Relaxed structures from a DFT study of N on C's site next to interstitial C in C (Fd-3m)

They can include metastable forms and reference structures, such as a clean host or a free molecule. Learned potentials proposed many of the starting structures, and made any amorphous part.

A periodic cell (C256N, charge +1), relaxed in HSE06:
257
Lattice="-7.0913 7.0913 7.0913 7.0913 -7.0913 7.0913 7.0913 7.0913 -7.0913" pbc="T T T"
C 7.086 5.323 -5.319
C 6.203 4.434 -4.431
C 4.433 6.207 -4.433
C 6.199 7.981 -4.434
C 3.546 3.548 -3.545
C 7.09 3.548 -3.545
C 5.318 5.32 -3.545
C 3.555 7.1 -3.545
C 7.081 7.1 -3.546
C 2.659 2.662 -2.66
C 4.433 4.434 -2.659
C 7.974 4.439 -2.662
C 2.675 6.223 -2.657
C 6.202 6.207 -2.658
C 4.437 7.981 -2.656
C 2.667 9.746 -2.656
C 5.318 3.542 -1.778
C 8.868 3.547 -1.777
C 1.779 3.56 -1.778
C 3.55 5.323 -1.772
C 7.089 5.318 -1.773
C 1.783 7.102 -1.766
C 5.319 7.092 -1.768
C 3.552 8.864 -1.766
C 1.781 10.627 -1.769
C 4.431 2.656 -0.893
C 7.983 2.656 -0.894
C 2.663 4.435 -0.886
C 6.206 4.421 -0.895
C 0.894 6.222 -0.879
C 4.436 6.203 -0.882
C 7.977 6.203 -0.885
C 2.668 7.983 -0.876
C 6.203 7.975 -0.878
C 0.894 9.748 -0.878
C 3.541 0.009 -0.007
C 7.093 0.007 -0.006
C 1.762 1.775 -0.013
C 5.318 1.773 -0.006
C 8.873 1.771 -0.012
C 3.543 3.538 -0.007
C 7.095 3.537 -0.007
C 1.773 5.321 0.001
C 5.318 5.295 -0.012
C 8.866 5.315 -0.001
C 0.004 7.101 0.008
C 3.549 7.09 0.012
C 7.088 7.083 0.004
C 1.783 8.866 0.014
C 5.318 8.863 0.014
C 0.001 10.629 0.008
C 2.651 -0.869 0.88
C 6.206 -0.867 0.878
C 0.877 0.891 0.876
C 4.429 0.893 0.88
C 7.985 0.889 0.878
C 11.524 0.884 0.878
C 2.651 2.657 0.878
C 6.208 2.653 0.88
C 9.76 2.655 0.876
C 0.886 4.433 0.887
C 4.429 4.411 0.878
C 7.985 4.416 0.88
C -0.886 6.218 0.898
C 2.66 6.198 0.89
C 6.211 6.161 0.868
C 0.89 7.981 0.894
C 4.447 7.973 0.907
C -0.886 9.747 0.893
C 2.668 9.763 0.903
C 0.882 11.527 0.886
C 5.309 6.999 1.744
C 10.638 -1.774 1.773
C 3.533 -1.739 1.766
C 7.098 -1.741 1.766
C 1.762 0.011 1.767
C 5.317 0.014 1.768
C 8.871 0.008 1.769
C 12.408 0 1.769
C -0.007 1.773 1.767
C 3.539 1.773 1.767
C 7.097 1.772 1.767
C 10.643 1.772 1.766
C 1.764 3.536 1.769
C 5.318 3.53 1.768
C 8.874 3.535 1.767
C -0.003 5.319 1.774
C 3.534 5.281 1.763
C 7.102 5.286 1.768
C -1.773 7.097 1.78
C 1.773 7.087 1.775
C 0.001 8.865 1.778
C 3.567 8.875 1.81
C -1.774 10.633 1.779
C 1.766 10.652 1.778
C 6.217 -2.598 2.649
C 4.412 6.136 2.647
C 6.278 7.775 2.645
C 9.753 -2.653 2.663
C 2.617 -2.6 2.657
C 0.87 -0.868 2.658
C 4.426 -0.861 2.656
C 7.989 -0.866 2.657
C 2.65 0.893 2.656
C 6.208 0.893 2.657
C 9.758 0.89 2.656
C -2.655 2.656 2.657
C 0.877 2.655 2.657
C 4.428 2.652 2.657
C 7.986 2.652 2.656
C -0.889 4.43 2.659
C 2.646 4.409 2.658
C 6.21 4.406 2.656
C 9.766 4.415 2.657
C 8.016 6.148 2.658
C -2.658 6.203 2.66
C 0.882 6.198 2.662
C -0.887 7.979 2.664
C 2.659 7.965 2.674
C -2.66 9.75 2.663
C 0.886 9.753 2.66
C 3.479 -3.443 3.542
C 1.747 -1.739 3.545
C 5.318 -1.732 3.546
C 8.889 -1.74 3.547
C 3.538 0.015 3.546
C 7.098 0.015 3.546
C -1.773 1.773 3.546
C 1.764 1.772 3.546
C 5.318 1.772 3.546
C 8.872 1.772 3.546
C -3.536 3.537 3.545
C -0.01 3.537 3.547
C 3.538 3.53 3.546
C 7.098 3.53 3.546
C -1.773 5.316 3.546
C 1.748 5.286 3.546
C 5.318 5.274 3.546
C 8.888 5.286 3.546
C 3.482 6.978 3.535
C -3.545 7.089 3.545
C -0.001 7.089 3.547
C 5.318 8.265 3.546
C -1.773 8.865 3.546
C 1.772 8.863 3.546
C 7.156 -3.443 3.55
C 7.154 6.978 3.557
C 4.419 -2.598 4.443
C 8.019 -2.6 4.435
C 2.647 -0.866 4.435
C 6.209 -0.861 4.436
C 0.877 0.89 4.436
C 4.428 0.893 4.435
C 7.986 0.893 4.436
C -0.892 2.656 4.435
C 2.65 2.652 4.436
C 6.208 2.652 4.435
C -2.658 4.43 4.433
C 0.87 4.415 4.435
C 4.426 4.406 4.436
C 7.99 4.409 4.434
C 2.619 6.148 4.434
C 6.223 6.136 4.445
C -4.429 6.198 4.43
C -0.888 6.203 4.432
C 4.358 7.775 4.447
C -2.66 7.979 4.428
C 0.885 7.974 4.431
C -0.886 9.75 4.429
C 2.663 9.759 4.413
C 6.27 -4.211 4.454
C 3.538 -1.741 5.326
C 7.103 -1.739 5.326
C 1.765 0.008 5.323
C 5.318 0.014 5.324
C -0.007 1.772 5.326
C 3.539 1.772 5.325
C 7.097 1.773 5.325
C -1.774 3.545 5.323
C 1.762 3.535 5.325
C 5.318 3.53 5.324
C -3.544 5.319 5.318
C -0.005 5.313 5.32
C 3.534 5.286 5.324
C 7.102 5.281 5.329
C 5.327 6.999 5.348
C -1.774 7.097 5.312
C 1.767 7.078 5.314
C 3.567 8.848 5.28
C -3.548 8.865 5.314
C 0.001 8.864 5.314
C 5.331 -3.456 5.36
C 4.453 -4.431 6.18
C 7.968 -4.42 6.189
C 2.662 -2.655 6.2
C 6.211 -2.608 6.234
C 4.43 -0.867 6.214
C 2.651 0.889 6.213
C 6.207 0.893 6.212
C -2.659 2.661 6.213
C 0.876 2.655 6.216
C 4.428 2.653 6.212
C -4.432 4.433 6.205
C -0.892 4.434 6.21
C 2.651 4.416 6.212
C 6.206 4.411 6.214
C -2.661 6.218 6.194
C 0.882 6.201 6.206
C 4.425 6.161 6.224
C 7.976 6.198 6.202
C -4.437 7.981 6.198
C -0.886 7.981 6.199
C 2.666 7.97 6.191
C 6.189 7.973 6.184
C 5.318 -5.319 7.078
C 3.552 -3.547 7.077
C 7.088 -3.534 7.09
C 5.32 -1.746 7.108
C 3.543 0.007 7.098
C 1.763 1.771 7.104
C 5.318 1.773 7.098
C -0.007 3.544 7.106
C 3.54 3.537 7.099
C -3.543 3.557 7.093
C -5.32 5.321 7.091
C -1.775 5.345 7.076
C 1.77 5.315 7.093
C 5.318 5.295 7.104
C 3.548 7.083 7.088
C 7.087 7.09 7.08
C -2.666 4.484 7.95
C 6.204 -4.43 7.97
C 4.437 -2.657 7.974
C 2.662 -0.89 7.978
C 0.879 0.879 7.993
C 4.43 0.889 7.985
C -0.909 2.661 8.003
C 2.653 2.656 7.986
C 0.883 4.437 7.983
C 4.43 4.421 7.986
C 2.659 6.203 7.977
C 6.2 6.203 7.974
C -1.787 3.636 8.824
C 5.318 -3.546 8.86
C 3.549 -1.778 8.863
C 1.778 -0.013 8.869
C -0.023 1.756 8.903
C 3.543 1.773 8.869
C 1.768 3.547 8.869
C -2.725 2.88 9.729
C 2.659 0.883 9.752
C 0.881 2.668 9.77
C 1.772 1.772 10.637
N -1.773 2.426 10.638
C 0.886 0.874 11.509
C 1.771 -0.004 12.408
C -0.023 1.784 12.373

A periodic cell (C256N, net moment 1 μB), relaxed in HSE06:
257
Lattice="-7.0913 7.0913 7.0913 7.0913 -7.0913 7.0913 7.0913 7.0913 -7.0913" pbc="T T T"
C 7.088 5.322 -5.318
C 6.204 4.431 -4.431
C 4.433 6.205 -4.432
C 6.199 7.98 -4.434
C 7.094 3.546 -3.546
C 5.318 5.318 -3.545
C 3.555 7.099 -3.544
C 7.081 7.099 -3.547
C 4.432 4.432 -2.66
C 7.979 4.436 -2.664
C 2.674 6.222 -2.657
C 6.203 6.205 -2.659
C 4.437 7.98 -2.657
C 2.667 9.746 -2.656
C 5.319 3.538 -1.782
C 8.876 3.545 -1.78
C 3.548 5.322 -1.772
C 7.091 5.314 -1.776
C 1.783 7.103 -1.765
C 5.319 7.09 -1.77
C 3.552 8.865 -1.767
C 1.78 10.629 -1.769
C 4.429 2.655 -0.895
C 7.987 2.654 -0.896
C 2.66 4.435 -0.886
C 6.206 4.415 -0.901
C 0.895 6.223 -0.878
C 4.436 6.2 -0.885
C 7.977 6.202 -0.888
C 2.67 7.982 -0.875
C 6.203 7.974 -0.88
C 0.896 9.748 -0.876
C 3.538 0.012 -0.011
C 7.094 0.008 -0.007
C 1.757 1.777 -0.015
C 5.318 1.773 -0.008
C 8.875 1.768 -0.012
C 12.409 1.772 -0.011
C 3.542 3.537 -0.008
C 7.098 3.534 -0.011
C 1.775 5.322 0.002
C 5.321 5.286 -0.021
C 8.866 5.314 -0.002
C 0.007 7.103 0.011
C 3.552 7.091 0.012
C 7.087 7.077 -0.001
C 1.788 8.868 0.015
C 0.003 10.629 0.008
C 2.65 -0.868 0.878
C 6.206 -0.864 0.876
C 9.75 -0.89 0.889
C 0.875 0.891 0.876
C 4.427 0.894 0.878
C 7.985 0.889 0.878
C 11.524 0.883 0.881
C 2.649 2.657 0.876
C 6.208 2.652 0.878
C 9.76 2.654 0.877
C 0.886 4.435 0.888
C 4.43 4.41 0.876
C 7.986 4.414 0.878
C 6.207 6.146 0.851
C -0.885 6.222 0.901
C 2.664 6.199 0.892
C 0.897 7.982 0.898
C 4.455 7.97 0.906
C -0.884 9.746 0.895
C 2.677 9.762 0.905
C 0.885 11.526 0.887
C 5.328 6.987 1.725
C 10.636 -1.777 1.776
C 3.534 -1.737 1.762
C 7.098 -1.739 1.766
C 1.761 0.012 1.766
C 5.317 0.016 1.766
C 8.871 0.008 1.77
C 12.408 -0.001 1.77
C -0.007 1.774 1.767
C 3.538 1.773 1.766
C 7.097 1.772 1.767
C 10.643 1.772 1.768
C 1.764 3.537 1.77
C 5.319 3.53 1.766
C 8.874 3.534 1.766
C 0 5.322 1.776
C 3.538 5.284 1.766
C 7.102 5.282 1.762
C -1.772 7.099 1.782
C 1.785 7.091 1.78
C 0.005 8.865 1.78
C 3.589 8.884 1.817
C -1.774 10.629 1.782
C 1.772 10.651 1.778
C 6.217 -2.592 2.647
C 4.419 6.138 2.647
C 6.253 7.754 2.611
C 9.748 -2.655 2.664
C 2.623 -2.6 2.657
C 0.871 -0.869 2.658
C 4.427 -0.859 2.655
C 7.988 -0.864 2.658
C 2.65 0.894 2.655
C 6.208 0.894 2.656
C 9.758 0.89 2.657
C -2.654 2.657 2.657
C 0.877 2.655 2.657
C 4.428 2.652 2.656
C 7.986 2.652 2.656
C -0.888 4.431 2.659
C 2.648 4.41 2.657
C 6.209 4.405 2.655
C 9.765 4.415 2.658
C 8.013 6.146 2.657
C -2.66 6.205 2.661
C 0.888 6.2 2.664
C -0.885 7.98 2.665
C 2.678 7.97 2.682
C -2.662 9.748 2.665
C 0.892 9.753 2.661
C 10.633 -3.545 3.547
C 3.495 -3.442 3.536
C 1.751 -1.741 3.543
C 5.318 -1.729 3.546
C 8.885 -1.74 3.549
C 3.538 0.016 3.545
C 7.098 0.016 3.547
C -1.773 1.773 3.546
C 1.764 1.773 3.546
C 5.318 1.773 3.546
C 8.872 1.773 3.546
C -3.537 3.538 3.545
C -0.01 3.538 3.547
C 3.538 3.53 3.547
C 7.098 3.53 3.545
C -1.773 5.318 3.546
C 1.751 5.286 3.549
C 5.318 5.275 3.546
C 8.885 5.286 3.543
C 7.139 6.987 3.536
C 0.003 7.09 3.547
C 5.318 8.249 3.546
C -1.773 8.864 3.546
C 1.783 8.864 3.546
C 7.141 -3.442 3.556
C 3.497 6.987 3.556
C 9.744 -4.43 4.43
C 4.419 -2.592 4.445
C 8.013 -2.6 4.435
C 2.648 -0.864 4.434
C 6.209 -0.859 4.437
C 0.878 0.89 4.435
C 4.428 0.894 4.435
C 7.986 0.894 4.436
C -0.892 2.657 4.434
C 2.65 2.652 4.436
C 6.208 2.652 4.436
C -2.658 4.431 4.432
C 0.871 4.415 4.434
C 4.427 4.405 4.437
C 7.988 4.41 4.434
C 2.623 6.146 4.435
C 6.217 6.138 4.445
C -0.887 6.205 4.431
C -2.662 7.98 4.427
C 0.892 7.974 4.431
C -0.885 9.748 4.427
C 2.679 9.755 4.411
C 6.234 -4.198 4.462
C 4.383 7.754 4.48
C 8.864 -3.531 5.313
C 3.538 -1.738 5.326
C 7.102 -1.737 5.329
C 1.765 0.008 5.321
C 5.319 0.016 5.325
C -0.007 1.772 5.324
C 3.539 1.772 5.325
C 7.098 1.773 5.326
C -1.774 3.546 5.322
C 1.762 3.534 5.325
C 5.317 3.53 5.325
C -3.546 5.322 5.316
C -0.004 5.314 5.319
C 3.534 5.282 5.329
C 7.098 5.284 5.326
C -1.774 7.099 5.309
C 1.771 7.077 5.315
C 3.58 8.839 5.284
C -3.552 8.865 5.312
C 0.005 8.863 5.312
C 5.328 -3.442 5.369
C 5.308 6.987 5.367
C 4.453 -4.427 6.185
C 7.959 -4.421 6.187
C 2.664 -2.655 6.2
C 6.207 -2.6 6.241
C 4.43 -0.864 6.216
C 2.651 0.889 6.213
C 6.209 0.894 6.214
C -2.658 2.662 6.211
C 0.876 2.654 6.215
C 4.428 2.652 6.213
C -4.432 4.435 6.204
C -0.891 4.436 6.207
C 2.65 4.414 6.214
C 6.206 4.41 6.216
C 4.429 6.146 6.24
C -2.661 6.222 6.19
C 0.884 6.202 6.205
C 7.972 6.199 6.2
C -4.443 7.982 6.194
C -0.885 7.981 6.197
C 2.671 7.968 6.193
C 6.181 7.97 6.186
C 3.553 -3.547 7.079
C 7.086 -3.531 7.092
C 5.321 -1.741 7.113
C 3.542 0.008 7.099
C -1.773 1.772 7.102
C 1.761 1.768 7.103
C 5.318 1.773 7.1
C -0.008 3.545 7.104
C 3.538 3.534 7.102
C -3.541 3.56 7.091
C -5.321 5.322 7.089
C 1.77 5.314 7.094
C 5.315 5.286 7.113
C -1.776 5.351 7.07
C 3.549 7.077 7.093
C 7.084 7.091 7.079
C -2.662 4.491 7.942
C 6.203 -4.43 7.972
C 4.436 -2.655 7.976
C 2.661 -0.89 7.978
C 0.874 0.877 7.99
C 4.429 0.89 7.986
C -0.908 2.664 7.998
C 2.649 2.654 7.988
C 0.881 4.437 7.983
C 4.43 4.415 7.993
C 6.2 6.2 7.976
C -1.783 3.649 8.814
C 5.319 -3.545 8.861
C 3.549 -1.777 8.864
C 1.774 -0.014 8.868
C -0.035 1.748 8.899
C 3.54 1.772 8.871
C 1.76 3.545 8.872
C -2.69 2.893 9.721
C 2.653 0.883 9.752
C 0.866 2.664 9.772
C 3.542 -0.001 10.636
C 1.762 1.772 10.637
N -1.773 2.425 10.637
C 2.657 -0.891 11.519
C 0.867 0.879 11.5
C 1.76 0 12.403
C -0.044 1.793 12.366

A periodic cell (C256N, charge -1), relaxed in HSE06:
257
Lattice="-7.0913 7.0913 7.0913 7.0913 -7.0913 7.0913 7.0913 7.0913 -7.0913" pbc="T T T"
C 7.087 5.324 -5.319
C 6.205 4.432 -4.43
C 4.433 6.205 -4.432
C 6.198 7.981 -4.435
C 7.095 3.547 -3.547
C 5.318 5.318 -3.545
C 3.556 7.1 -3.544
C 7.08 7.1 -3.547
C 4.431 4.432 -2.66
C 7.981 4.437 -2.665
C 2.676 6.225 -2.657
C 6.203 6.205 -2.659
C 4.438 7.981 -2.656
C 2.668 9.746 -2.656
C 5.32 3.537 -1.783
C 8.881 3.542 -1.784
C 3.549 5.324 -1.772
C 7.092 5.313 -1.777
C 1.785 7.105 -1.764
C 5.319 7.09 -1.768
C 3.553 8.866 -1.766
C 1.781 10.628 -1.77
C 4.429 2.655 -0.896
C 7.991 2.654 -0.9
C 2.661 4.436 -0.886
C 6.207 4.413 -0.902
C 0.895 6.225 -0.877
C 4.437 6.2 -0.884
C 7.977 6.201 -0.887
C 2.67 7.983 -0.874
C 6.202 7.974 -0.877
C 0.895 9.748 -0.877
C 3.537 0.013 -0.012
C 7.095 0.008 -0.008
C 1.758 1.779 -0.014
C 5.318 1.772 -0.01
C 8.882 1.767 -0.018
C 3.542 3.537 -0.008
C 7.1 3.532 -0.013
C 1.775 5.324 0.003
C 5.322 5.284 -0.022
C 8.867 5.312 -0.004
C 0.008 7.105 0.013
C 3.554 7.093 0.015
C 7.085 7.075 0.002
C 1.786 8.87 0.014
C 5.317 8.864 0.015
C 0.002 10.628 0.009
C 2.65 -0.866 0.878
C 6.206 -0.864 0.876
C 0.874 0.892 0.875
C 4.428 0.894 0.877
C 7.989 0.889 0.875
C 11.526 0.883 0.878
C 2.649 2.656 0.877
C 6.209 2.651 0.877
C 9.764 2.654 0.873
C 0.886 4.436 0.889
C 4.43 4.408 0.875
C 7.987 4.411 0.877
C 6.206 6.142 0.851
C -0.885 6.225 0.904
C 2.665 6.2 0.892
C 0.898 7.983 0.898
C 4.454 7.973 0.912
C -0.884 9.746 0.896
C 2.675 9.762 0.903
C 0.884 11.527 0.887
C 5.328 6.979 1.725
C 10.635 -1.778 1.777
C 3.533 -1.734 1.761
C 7.096 -1.74 1.768
C 1.76 0.013 1.765
C 5.317 0.016 1.766
C 8.872 0.008 1.769
C 12.408 -0.001 1.769
C -0.008 1.774 1.766
C 3.538 1.774 1.766
C 7.099 1.771 1.765
C 10.645 1.771 1.765
C 1.764 3.537 1.77
C 5.32 3.528 1.765
C 8.877 3.532 1.764
C 0 5.324 1.777
C 3.538 5.281 1.765
C 7.103 5.279 1.761
C -1.772 7.1 1.784
C 1.787 7.093 1.782
C 0.006 8.866 1.781
C 3.586 8.896 1.814
C -1.775 10.628 1.784
C 1.772 10.654 1.778
C 6.214 -2.595 2.649
C 4.418 6.132 2.646
C 6.226 7.729 2.638
C 9.747 -2.655 2.665
C 2.62 -2.594 2.658
C 0.869 -0.866 2.658
C 4.427 -0.859 2.655
C 7.988 -0.864 2.657
C 2.649 0.894 2.656
C 6.208 0.894 2.656
C 9.76 0.89 2.656
C -2.654 2.657 2.656
C 0.876 2.655 2.657
C 4.428 2.651 2.656
C 7.987 2.651 2.654
C -0.888 4.432 2.659
C 2.647 4.408 2.658
C 6.21 4.402 2.654
C 9.766 4.413 2.657
C 8.013 6.142 2.658
C -2.66 6.205 2.661
C 0.889 6.2 2.665
C -0.884 7.981 2.666
C 2.684 7.973 2.682
C -2.663 9.748 2.666
C 0.895 9.754 2.661
C 10.632 -3.544 3.547
C 3.497 -3.443 3.526
C 1.749 -1.737 3.541
C 5.318 -1.729 3.546
C 3.538 0.016 3.545
C 7.098 0.016 3.547
C -1.773 1.773 3.546
C 1.762 1.772 3.546
C 5.318 1.772 3.546
C 8.873 1.772 3.546
C -3.536 3.537 3.544
C -0.011 3.537 3.548
C 3.537 3.528 3.548
C 7.098 3.528 3.544
C -1.773 5.318 3.546
C 1.75 5.284 3.55
C 5.318 5.271 3.546
C 8.886 5.284 3.542
C 7.139 6.979 3.536
C 0.004 7.09 3.547
N 5.318 8.21 3.546
C -1.773 8.865 3.546
C 1.787 8.864 3.545
C 7.139 -3.443 3.566
C 8.887 -1.737 3.551
C 3.497 6.979 3.556
C 9.741 -4.429 4.431
C 4.422 -2.595 4.442
C 8.016 -2.594 4.434
C 2.648 -0.864 4.434
C 6.209 -0.859 4.437
C 0.876 0.89 4.436
C 4.428 0.894 4.436
C 7.987 0.894 4.436
C -0.893 2.657 4.436
C 2.649 2.651 4.437
C 6.208 2.651 4.436
C -2.658 4.432 4.432
C 0.87 4.413 4.435
C 4.426 4.402 4.438
C 7.989 4.408 4.434
C 2.623 6.142 4.434
C 6.218 6.132 4.446
C -0.887 6.205 4.431
C -2.662 7.981 4.426
C 0.895 7.974 4.43
C -0.884 9.748 4.426
C 2.687 9.757 4.403
C 6.244 -4.207 4.472
C 4.41 7.729 4.454
C 8.864 -3.528 5.314
C 3.54 -1.74 5.323
C 7.103 -1.734 5.331
C 1.764 0.008 5.322
C 5.319 0.016 5.326
C -0.009 1.771 5.327
C 3.537 1.771 5.327
C 7.098 1.774 5.326
C -1.775 3.547 5.323
C 1.759 3.532 5.328
C 5.316 3.528 5.326
C -3.547 5.324 5.315
C -0.005 5.313 5.32
C 3.533 5.279 5.331
C 7.098 5.281 5.326
C -1.775 7.1 5.308
C 1.774 7.075 5.313
C 3.606 8.84 5.257
C -3.553 8.866 5.311
C 0.007 8.862 5.311
C 5.338 -3.443 5.366
C 5.308 6.979 5.367
C 4.461 -4.426 6.176
C 7.961 -4.421 6.189
C 2.666 -2.655 6.197
C 6.206 -2.594 6.244
C 4.43 -0.864 6.216
C 2.647 0.889 6.217
C 6.208 0.894 6.215
C -2.658 2.663 6.214
C 0.872 2.654 6.219
C 4.426 2.651 6.215
C -4.432 4.436 6.203
C -0.893 4.437 6.208
C 2.649 4.411 6.215
C 6.206 4.408 6.217
C 4.43 6.142 6.241
C -2.661 6.225 6.188
C 0.885 6.201 6.205
C 7.971 6.2 6.199
C -4.444 7.983 6.193
C -0.883 7.982 6.195
C 2.68 7.964 6.183
C 6.182 7.973 6.18
C 5.319 -5.319 7.076
C 3.557 -3.549 7.074
C 7.086 -3.528 7.092
C 5.323 -1.737 7.115
C 3.541 0.008 7.1
C 1.754 1.767 7.11
C 5.318 1.772 7.101
C -0.012 3.542 7.109
C 3.536 3.532 7.105
C -3.541 3.563 7.091
C -5.322 5.324 7.089
C 1.769 5.312 7.095
C 5.314 5.284 7.114
C -1.778 5.355 7.068
C 3.55 7.075 7.09
C 7.082 7.093 7.077
C -2.661 4.498 7.94
C 6.203 -4.429 7.969
C 4.437 -2.655 7.975
C 2.66 -0.89 7.978
C 0.864 0.873 8
C 4.428 0.89 7.988
C -0.917 2.666 8.007
C 2.645 2.654 7.992
C 0.878 4.436 7.986
C 4.429 4.413 7.994
C 2.659 6.201 7.979
C 6.199 6.2 7.975
C -1.794 3.649 8.817
C 5.319 -3.544 8.86
C 3.549 -1.778 8.863
C 1.771 -0.016 8.87
C -0.062 1.748 8.926
C 3.537 1.771 8.873
C 1.755 3.542 8.876
C -2.7 2.884 9.711
C 2.65 0.883 9.753
C 0.857 2.666 9.781
C 3.541 -0.001 10.636
C 1.757 1.773 10.638
C -1.773 2.39 10.637
C 2.656 -0.891 11.518
C 0.861 0.881 11.501
C 1.757 0.002 12.401
C -0.041 1.805 12.369
